Relaxed structures from a DFT study of these cases:
- atomic N on the Ru(10-10) surface; 1.4 N atoms/nm²
- subsurface interstitial N under the Ru(10-10) surface; 1.4 N atoms/nm²
- inward diffusion of N at the Ru(10-10) surface; 1.4 N atoms/nm²
- outward diffusion of N at the Ru(10-10) surface; 1.4 N atoms/nm²
- the transition state for diffusion of N into the Ru(10-10) surface; 1.4 N atoms/nm²

They can include metastable forms, forms that only their symmetry keeps from distorting, and reference structures, such as a clean host or a free molecule. Many lattices were held, and may come from another functional. Learned potentials proposed many of the starting structures, and made any amorphous part.

A slab (1 N and 60 Ru atoms), relaxed in rev-vdW-DF2 with the first 18 atoms held:
61
Lattice="8.127 0 0 0 8.5463 0 0 0 23.7" pbc="T T F"
Ru 1.355 1.068 5.5
Ru 4.064 1.068 5.5
Ru 6.772 1.068 5.5
Ru 1.355 5.341 5.5
Ru 4.064 5.341 5.5
Ru 6.772 5.341 5.5
Ru 0 3.205 6.282
Ru 2.709 3.205 6.282
Ru 5.418 3.205 6.282
Ru 0 7.478 6.282
Ru 2.709 7.478 6.282
Ru 5.418 7.478 6.282
Ru 0 1.068 7.846
Ru 2.709 1.068 7.846
Ru 5.418 1.068 7.846
Ru 0 5.341 7.846
Ru 2.709 5.341 7.846
Ru 5.418 5.341 7.846
Ru 1.354 3.205 8.594
Ru 4.064 3.204 8.595
Ru 6.772 3.204 8.595
Ru 1.354 7.48 8.595
Ru 4.064 7.477 8.597
Ru 6.772 7.477 8.597
Ru 1.354 1.072 10.183
Ru 4.061 1.068 10.182
Ru 6.775 1.068 10.182
Ru 1.354 5.339 10.182
Ru 4.061 5.344 10.179
Ru 6.774 5.344 10.18
Ru 5.418 3.2 10.948
Ru 5.418 7.482 10.94
Ru 0 3.205 10.958
Ru 2.708 3.205 10.958
Ru 0.004 7.481 10.96
Ru 2.705 7.481 10.96
Ru 5.417 1.072 12.543
Ru 2.71 5.348 12.543
Ru 5.416 5.344 12.528
Ru 8.123 5.349 12.543
Ru 0.004 1.06 12.563
Ru 2.703 1.06 12.563
Ru 1.353 3.216 13.287
Ru 4.062 3.212 13.293
Ru 6.771 3.212 13.293
Ru 1.353 7.478 13.301
Ru 4.06 7.478 13.306
Ru 6.774 7.478 13.306
Ru 1.354 5.306 14.842
Ru 1.353 1.104 14.925
Ru 4.087 1.094 14.851
Ru 6.748 1.094 14.851
Ru 4.086 5.33 14.863
Ru 6.748 5.33 14.863
Ru 2.728 3.228 15.549
Ru 8.106 3.229 15.549
Ru 5.417 7.486 15.539
Ru 5.417 3.188 15.552
Ru 2.767 7.441 15.598
Ru 8.068 7.441 15.598
N 1.354 8.412 16.445

A slab (1 N and 60 Ru atoms), relaxed in rev-vdW-DF2 with the first 18 atoms held:
61
Lattice="8.127 0 0 0 8.5463 0 0 0 23.7" pbc="T T F"
Ru 1.355 1.068 5.5
Ru 4.064 1.068 5.5
Ru 6.772 1.068 5.5
Ru 1.355 5.341 5.5
Ru 4.064 5.341 5.5
Ru 6.772 5.341 5.5
Ru 0 3.205 6.282
Ru 2.709 3.205 6.282
Ru 5.418 3.205 6.282
Ru 0 7.478 6.282
Ru 2.709 7.478 6.282
Ru 5.418 7.478 6.282
Ru 0 1.068 7.846
Ru 2.709 1.068 7.846
Ru 5.418 1.068 7.846
Ru 0 5.341 7.846
Ru 2.709 5.341 7.846
Ru 5.418 5.341 7.846
Ru 1.354 3.205 8.596
Ru 4.064 3.205 8.596
Ru 6.772 3.205 8.596
Ru 1.354 7.478 8.597
Ru 4.064 7.478 8.597
Ru 6.772 7.478 8.595
Ru 1.353 1.068 10.178
Ru 4.065 1.068 10.178
Ru 6.772 1.071 10.18
Ru 1.353 5.342 10.178
Ru 4.065 5.342 10.178
Ru 6.773 5.339 10.18
Ru 2.709 3.205 10.949
Ru 2.709 7.478 10.94
Ru 0 3.205 10.955
Ru 5.418 3.205 10.955
Ru 5.425 7.478 10.959
Ru 8.12 7.478 10.959
Ru 2.709 1.069 12.54
Ru 5.42 1.061 12.546
Ru 8.125 1.061 12.547
Ru 2.709 5.341 12.54
Ru 5.42 5.348 12.546
Ru 8.125 5.348 12.546
Ru 1.359 3.204 13.302
Ru 4.06 3.205 13.302
Ru 6.772 3.205 13.298
Ru 1.362 7.478 13.282
Ru 4.056 7.478 13.282
Ru 6.772 7.478 13.297
Ru 6.773 1.08 14.842
Ru 6.773 5.328 14.843
Ru 1.354 1.049 14.86
Ru 4.065 1.049 14.859
Ru 1.354 5.358 14.859
Ru 4.066 5.358 14.859
Ru 0.007 3.203 15.523
Ru 2.709 3.205 15.534
Ru 5.411 3.203 15.524
Ru 2.71 7.477 15.568
Ru 0.077 7.477 15.683
Ru 5.343 7.477 15.684
N 6.774 7.457 16.822

A slab (1 N and 60 Ru atoms), relaxed in rev-vdW-DF2 with the first 18 atoms held:
61
Lattice="8.127 0 0 0 8.5463 0 0 0 23.7" pbc="T T F"
Ru 1.355 1.068 5.5
Ru 4.064 1.068 5.5
Ru 6.772 1.068 5.5
Ru 1.355 5.341 5.5
Ru 4.064 5.341 5.5
Ru 6.772 5.341 5.5
Ru 0 3.205 6.282
Ru 2.709 3.205 6.282
Ru 5.418 3.205 6.282
Ru 0 7.478 6.282
Ru 2.709 7.478 6.282
Ru 5.418 7.478 6.282
Ru 0 1.068 7.846
Ru 2.709 1.068 7.846
Ru 5.418 1.068 7.846
Ru 0 5.341 7.846
Ru 2.709 5.341 7.846
Ru 5.418 5.341 7.846
Ru 1.354 3.201 8.599
Ru 4.063 3.203 8.598
Ru 6.773 3.201 8.599
Ru 1.354 7.482 8.599
Ru 4.063 7.48 8.598
Ru 6.773 7.482 8.599
Ru 1.354 1.068 10.188
Ru 4.064 1.068 10.185
Ru 6.773 1.068 10.187
Ru 1.341 5.341 10.163
Ru 4.064 5.341 10.164
Ru 6.786 5.341 10.163
Ru 0 3.206 10.965
Ru 2.705 3.202 10.952
Ru 5.422 3.202 10.952
Ru 0 7.476 10.965
Ru 2.705 7.48 10.952
Ru 5.422 7.48 10.952
Ru 0 1.068 12.543
Ru 2.647 5.34 12.507
Ru 5.481 5.341 12.506
Ru 2.712 1.068 12.556
Ru 5.415 1.068 12.555
Ru 0 5.341 12.58
Ru 1.341 3.185 13.343
Ru 6.786 3.185 13.343
Ru 1.341 7.498 13.343
Ru 6.786 7.498 13.343
Ru 4.064 3.215 13.351
Ru 4.064 7.467 13.351
N 4.064 5.349 13.839
Ru 4.064 1.068 14.848
Ru 1.339 1.068 14.893
Ru 6.788 1.068 14.893
Ru 1.388 5.341 14.923
Ru 6.74 5.341 14.923
Ru 2.686 3.136 15.596
Ru 5.44 3.136 15.596
Ru 0 3.216 15.57
Ru 0 7.467 15.571
Ru 2.686 7.546 15.597
Ru 5.44 7.546 15.597
Ru 4.064 5.341 15.681

A slab (1 N and 60 Ru atoms), relaxed in rev-vdW-DF2 with the first 18 atoms held:
61
Lattice="8.127 0 0 0 8.5463 0 0 0 23.7" pbc="T T F"
Ru 1.355 1.068 5.5
Ru 4.064 1.068 5.5
Ru 6.772 1.068 5.5
Ru 1.355 5.341 5.5
Ru 4.064 5.341 5.5
Ru 6.772 5.341 5.5
Ru 0 3.205 6.282
Ru 2.709 3.205 6.282
Ru 5.418 3.205 6.282
Ru 0 7.478 6.282
Ru 2.709 7.478 6.282
Ru 5.418 7.478 6.282
Ru 0 1.068 7.846
Ru 2.709 1.068 7.846
Ru 5.418 1.068 7.846
Ru 0 5.341 7.846
Ru 2.709 5.341 7.846
Ru 5.418 5.341 7.846
Ru 1.356 3.205 8.6
Ru 4.063 3.207 8.601
Ru 6.771 3.205 8.601
Ru 1.359 7.476 8.594
Ru 4.063 7.474 8.594
Ru 6.769 7.476 8.593
Ru 1.359 1.071 10.18
Ru 4.064 1.073 10.183
Ru 6.768 1.071 10.18
Ru 1.349 5.341 10.199
Ru 4.062 5.336 10.2
Ru 6.777 5.342 10.196
Ru 0 7.5 10.925
Ru 0 3.204 10.964
Ru 2.709 3.203 10.967
Ru 5.418 3.203 10.967
Ru 2.71 7.478 10.953
Ru 5.416 7.477 10.952
Ru 0.001 1.082 12.537
Ru 2.706 1.073 12.539
Ru 5.423 1.072 12.538
Ru 0 5.351 12.458
Ru 2.73 5.321 12.558
Ru 5.4 5.322 12.555
Ru 4.065 3.188 13.344
Ru 6.77 3.2 13.35
Ru 1.394 7.515 13.287
Ru 4.064 7.484 13.291
Ru 6.732 7.517 13.286
Ru 1.36 3.204 13.355
N 0.029 5.89 14.369
Ru 1.367 1.035 14.87
Ru 6.765 1.037 14.869
Ru 4.068 1.059 14.854
Ru 4.071 5.391 14.872
Ru 6.547 5.2 15.137
Ru 1.607 5.194 15.17
Ru 0.002 7.458 15.519
Ru 2.715 3.054 15.635
Ru 5.417 3.068 15.629
Ru 8.125 3.076 15.604
Ru 2.722 7.494 15.559
Ru 5.412 7.493 15.558

A slab (1 N and 60 Ru atoms), relaxed in rev-vdW-DF2 with the first 18 atoms held:
61
Lattice="8.127 0 0 0 8.5463 0 0 0 23.7" pbc="T T F"
Ru 1.355 1.068 5.5
Ru 4.064 1.068 5.5
Ru 6.772 1.068 5.5
Ru 1.355 5.341 5.5
Ru 4.064 5.341 5.5
Ru 6.772 5.341 5.5
Ru 0 3.205 6.282
Ru 2.709 3.205 6.282
Ru 5.418 3.205 6.282
Ru 0 7.478 6.282
Ru 2.709 7.478 6.282
Ru 5.418 7.478 6.282
Ru 0 1.068 7.846
Ru 2.709 1.068 7.846
Ru 5.418 1.068 7.846
Ru 0 5.341 7.846
Ru 2.709 5.341 7.846
Ru 5.418 5.341 7.846
Ru 1.361 3.225 8.606
Ru 4.063 3.199 8.621
Ru 6.766 3.224 8.606
Ru 1.357 7.467 8.571
Ru 4.063 7.466 8.616
Ru 6.77 7.466 8.571
Ru 1.48 0.948 10.141
Ru 6.647 0.948 10.141
Ru 4.064 1.08 10.237
Ru 4.064 5.341 10.212
Ru 1.411 5.41 10.172
Ru 6.716 5.41 10.172
N 0 1.699 11.028
Ru 2.723 3.229 10.979
Ru 5.404 3.229 10.979
Ru 0 3.542 10.992
Ru 0 7.438 11.009
Ru 2.735 7.463 11.027
Ru 5.392 7.463 11.027
Ru 2.713 1.073 12.601
Ru 5.415 1.073 12.601
Ru 2.715 5.331 12.596
Ru 5.413 5.331 12.596
Ru 0 5.4 12.667
Ru 0 0.96 12.764
Ru 1.36 3.221 13.378
Ru 4.064 3.201 13.359
Ru 6.768 3.221 13.378
Ru 1.392 7.46 13.405
Ru 4.064 7.471 13.366
Ru 6.735 7.46 13.405
Ru 4.064 1.059 14.93
Ru 1.36 5.344 14.94
Ru 4.064 5.339 14.925
Ru 6.768 5.344 14.94
Ru 1.372 1.068 14.954
Ru 6.757 1.068 14.954
Ru 0 3.196 15.606
Ru 2.721 3.207 15.601
Ru 5.406 3.208 15.601
Ru 0.001 7.459 15.636
Ru 2.719 7.474 15.635
Ru 5.409 7.474 15.635

A slab (1 N and 60 Ru atoms), relaxed in rev-vdW-DF2 with the first 18 atoms held:
61
Lattice="8.127 0 0 0 8.5463 0 0 0 23.7" pbc="T T F"
Ru 1.355 1.068 5.5
Ru 4.064 1.068 5.5
Ru 6.772 1.068 5.5
Ru 1.355 5.341 5.5
Ru 4.064 5.341 5.5
Ru 6.772 5.341 5.5
Ru 0 3.205 6.282
Ru 2.709 3.205 6.282
Ru 5.418 3.205 6.282
Ru 0 7.478 6.282
Ru 2.709 7.478 6.282
Ru 5.418 7.478 6.282
Ru 0 1.068 7.846
Ru 2.709 1.068 7.846
Ru 5.418 1.068 7.846
Ru 0 5.341 7.846
Ru 2.709 5.341 7.846
Ru 5.418 5.341 7.846
Ru 1.351 3.206 8.595
Ru 4.067 3.206 8.595
Ru 6.772 3.207 8.605
Ru 1.341 7.471 8.591
Ru 4.077 7.471 8.591
Ru 6.772 7.473 8.605
Ru 1.324 1.082 10.171
Ru 4.094 1.082 10.171
Ru 6.772 1.075 10.191
Ru 1.352 5.319 10.181
Ru 4.066 5.319 10.181
Ru 6.772 5.337 10.197
Ru 2.709 7.585 10.815
Ru 2.709 3.144 10.921
Ru 5.426 3.212 10.972
Ru 8.119 3.212 10.972
Ru 5.43 7.467 10.97
Ru 8.115 7.468 10.97
Ru 2.709 1.09 12.568
Ru 5.448 1.079 12.556
Ru 8.096 1.079 12.556
Ru 2.709 5.011 12.585
Ru 5.425 5.314 12.575
Ru 8.12 5.314 12.575
N 2.709 6.865 12.551
Ru 6.772 7.461 13.324
Ru 1.291 3.125 13.388
Ru 4.126 3.125 13.388
Ru 6.772 3.202 13.35
Ru 1.205 7.594 13.43
Ru 4.213 7.594 13.43
Ru 6.772 1.07 14.921
Ru 1.357 5.318 14.901
Ru 4.06 5.318 14.901
Ru 6.772 5.335 14.913
Ru 1.357 1.085 14.971
Ru 4.06 1.085 14.971
Ru 2.709 3.19 15.616
Ru 5.43 3.208 15.62
Ru 8.114 3.208 15.62
Ru 2.709 7.445 15.615
Ru 0.006 7.461 15.626
Ru 5.412 7.461 15.626

A slab (1 N and 60 Ru atoms), relaxed in rev-vdW-DF2 with the first 18 atoms held:
61
Lattice="8.127 0 0 0 8.5463 0 0 0 23.7" pbc="T T F"
Ru 1.355 1.068 5.5
Ru 4.064 1.068 5.5
Ru 6.772 1.068 5.5
Ru 1.355 5.341 5.5
Ru 4.064 5.341 5.5
Ru 6.772 5.341 5.5
Ru 0 3.205 6.282
Ru 2.709 3.205 6.282
Ru 5.418 3.205 6.282
Ru 0 7.478 6.282
Ru 2.709 7.478 6.282
Ru 5.418 7.478 6.282
Ru 0 1.068 7.846
Ru 2.709 1.068 7.846
Ru 5.418 1.068 7.846
Ru 0 5.341 7.846
Ru 2.709 5.341 7.846
Ru 5.418 5.341 7.846
Ru 1.354 3.205 8.597
Ru 4.064 3.205 8.597
Ru 6.772 3.206 8.602
Ru 1.354 7.476 8.596
Ru 4.064 7.476 8.596
Ru 6.772 7.478 8.598
Ru 1.354 1.069 10.178
Ru 4.064 1.069 10.178
Ru 6.772 1.065 10.177
Ru 1.356 5.336 10.185
Ru 4.061 5.336 10.185
Ru 6.772 5.348 10.183
Ru 2.709 3.208 10.955
Ru 5.42 3.207 10.953
Ru 8.124 3.208 10.953
Ru 0.004 7.481 10.966
Ru 2.709 7.474 10.957
Ru 5.413 7.48 10.966
Ru 2.709 1.08 12.505
Ru 5.426 1.074 12.541
Ru 8.119 1.074 12.541
Ru 0.003 5.344 12.54
Ru 5.415 5.344 12.54
Ru 2.709 5.339 12.553
Ru 1.349 3.211 13.317
Ru 4.068 3.211 13.317
Ru 6.772 3.195 13.309
Ru 1.351 7.477 13.289
Ru 4.066 7.477 13.289
Ru 6.772 7.456 13.322
Ru 1.327 1.057 14.829
Ru 4.09 1.057 14.829
Ru 6.772 1.04 14.87
Ru 1.323 5.313 14.894
Ru 4.094 5.312 14.894
Ru 6.772 5.308 14.867
N 2.709 8.175 14.902
Ru 2.709 3.205 15.547
Ru 5.428 3.209 15.562
Ru 8.117 3.209 15.562
Ru 5.49 7.438 15.607
Ru 8.054 7.438 15.607
Ru 2.708 6.873 16.214

A slab (1 N and 60 Ru atoms), relaxed in rev-vdW-DF2 with the first 18 atoms held:
61
Lattice="8.127 0 0 0 8.5463 0 0 0 23.7" pbc="T T F"
Ru 1.355 1.068 5.5
Ru 4.064 1.068 5.5
Ru 6.772 1.068 5.5
Ru 1.355 5.341 5.5
Ru 4.064 5.341 5.5
Ru 6.772 5.341 5.5
Ru 0 3.205 6.282
Ru 2.709 3.205 6.282
Ru 5.418 3.205 6.282
Ru 0 7.478 6.282
Ru 2.709 7.478 6.282
Ru 5.418 7.478 6.282
Ru 0 1.068 7.846
Ru 2.709 1.068 7.846
Ru 5.418 1.068 7.846
Ru 0 5.341 7.846
Ru 2.709 5.341 7.846
Ru 5.418 5.341 7.846
Ru 1.355 3.205 8.597
Ru 4.063 3.205 8.597
Ru 6.772 3.206 8.598
Ru 1.354 7.479 8.597
Ru 4.064 7.479 8.597
Ru 6.772 7.477 8.597
Ru 1.356 1.069 10.186
Ru 4.062 1.069 10.186
Ru 6.772 1.068 10.181
Ru 1.357 5.342 10.181
Ru 4.06 5.342 10.181
Ru 6.772 5.342 10.188
Ru 0.003 3.211 10.951
Ru 2.709 3.206 10.962
Ru 5.415 3.211 10.951
Ru 0.003 7.473 10.95
Ru 2.709 7.477 10.963
Ru 5.414 7.473 10.95
Ru 2.709 1.07 12.533
Ru 5.432 1.068 12.512
Ru 8.113 1.068 12.512
Ru 0.013 5.342 12.546
Ru 5.405 5.342 12.546
Ru 2.709 5.342 12.563
Ru 1.349 3.194 13.317
Ru 4.069 3.194 13.317
Ru 6.773 3.204 13.301
Ru 1.35 7.49 13.316
Ru 4.069 7.49 13.316
Ru 6.773 7.48 13.301
Ru 1.332 1.07 14.892
Ru 4.086 1.069 14.892
Ru 6.772 1.069 14.86
Ru 1.383 5.341 14.87
Ru 4.035 5.341 14.87
Ru 6.772 5.343 14.855
Ru 2.709 3.141 15.598
Ru 5.453 3.239 15.551
Ru 8.092 3.239 15.55
Ru 5.453 7.446 15.551
Ru 8.091 7.446 15.55
Ru 2.709 7.544 15.596
N 2.709 1.062 16.306

A slab (1 N and 60 Ru atoms), relaxed in rev-vdW-DF2 with the first 18 atoms held:
61
Lattice="8.127 0 0 0 8.5463 0 0 0 23.7" pbc="T T F"
Ru 1.355 1.068 5.5
Ru 4.064 1.068 5.5
Ru 6.772 1.068 5.5
Ru 1.355 5.341 5.5
Ru 4.064 5.341 5.5
Ru 6.772 5.341 5.5
Ru 0 3.205 6.282
Ru 2.709 3.205 6.282
Ru 5.418 3.205 6.282
Ru 0 7.478 6.282
Ru 2.709 7.478 6.282
Ru 5.418 7.478 6.282
Ru 0 1.068 7.846
Ru 2.709 1.068 7.846
Ru 5.418 1.068 7.846
Ru 0 5.341 7.846
Ru 2.709 5.341 7.846
Ru 5.418 5.341 7.846
Ru 1.356 3.202 8.611
Ru 4.064 3.189 8.553
Ru 6.771 3.202 8.611
Ru 1.351 7.483 8.595
Ru 4.063 7.491 8.589
Ru 6.776 7.482 8.595
Ru 4.063 5.369 10.103
Ru 1.344 1.042 10.192
Ru 6.782 1.042 10.192
Ru 4.063 1.051 10.187
Ru 1.326 5.365 10.177
Ru 6.801 5.365 10.177
Ru 2.608 3.17 10.914
Ru 5.519 3.17 10.914
Ru 0 3.21 10.971
Ru 0 7.477 10.985
Ru 2.705 7.492 10.974
Ru 5.422 7.492 10.975
N 4.063 4.211 11.79
Ru 0 1.065 12.567
Ru 2.708 1.058 12.58
Ru 5.418 1.059 12.581
Ru 0 5.351 12.594
Ru 2.632 5.375 12.631
Ru 5.495 5.375 12.631
Ru 1.319 3.186 13.374
Ru 6.808 3.186 13.375
Ru 1.348 7.505 13.353
Ru 4.064 7.496 13.356
Ru 6.778 7.505 13.354
Ru 4.063 3.167 13.49
Ru 4.063 1.034 14.926
Ru 1.351 1.065 14.917
Ru 6.776 1.065 14.917
Ru 1.357 5.355 14.906
Ru 6.769 5.355 14.906
Ru 4.063 5.378 14.967
Ru 0 3.207 15.6
Ru 2.704 3.204 15.612
Ru 5.422 3.204 15.613
Ru 0 7.499 15.605
Ru 2.704 7.483 15.613
Ru 5.422 7.483 15.615

A slab (1 N and 60 Ru atoms), relaxed in rev-vdW-DF2 with the first 18 atoms held:
61
Lattice="8.127 0 0 0 8.5463 0 0 0 23.7" pbc="T T F"
Ru 1.355 1.068 5.5
Ru 4.064 1.068 5.5
Ru 6.772 1.068 5.5
Ru 1.355 5.341 5.5
Ru 4.064 5.341 5.5
Ru 6.772 5.341 5.5
Ru 0 3.205 6.282
Ru 2.709 3.205 6.282
Ru 5.418 3.205 6.282
Ru 0 7.478 6.282
Ru 2.709 7.478 6.282
Ru 5.418 7.478 6.282
Ru 0 1.068 7.846
Ru 2.709 1.068 7.846
Ru 5.418 1.068 7.846
Ru 0 5.341 7.846
Ru 2.709 5.341 7.846
Ru 5.418 5.341 7.846
Ru 1.354 3.201 8.599
Ru 4.063 3.203 8.599
Ru 6.773 3.201 8.599
Ru 1.354 7.481 8.599
Ru 4.063 7.479 8.598
Ru 6.773 7.481 8.599
Ru 1.354 1.067 10.187
Ru 4.063 1.071 10.184
Ru 6.773 1.067 10.187
Ru 1.341 5.338 10.164
Ru 4.064 5.343 10.164
Ru 6.786 5.338 10.164
Ru 0 3.207 10.965
Ru 2.706 3.202 10.95
Ru 5.421 3.202 10.95
Ru 0 7.475 10.964
Ru 2.705 7.48 10.951
Ru 5.422 7.48 10.952
Ru 0 1.066 12.543
Ru 2.657 5.357 12.512
Ru 5.47 5.357 12.512
Ru 2.707 1.059 12.553
Ru 5.42 1.059 12.553
Ru 0 5.336 12.579
Ru 1.338 3.181 13.343
Ru 4.063 3.195 13.346
Ru 6.789 3.181 13.343
Ru 1.344 7.492 13.341
Ru 4.063 7.483 13.345
Ru 6.783 7.492 13.341
N 4.064 5.178 13.843
Ru 1.338 1.061 14.893
Ru 4.063 1.071 14.851
Ru 6.789 1.062 14.893
Ru 1.389 5.338 14.923
Ru 6.738 5.338 14.923
Ru 2.683 3.135 15.6
Ru 5.444 3.135 15.6
Ru 0 3.209 15.572
Ru 0 7.46 15.567
Ru 2.69 7.545 15.59
Ru 5.437 7.545 15.591
Ru 4.064 5.345 15.676
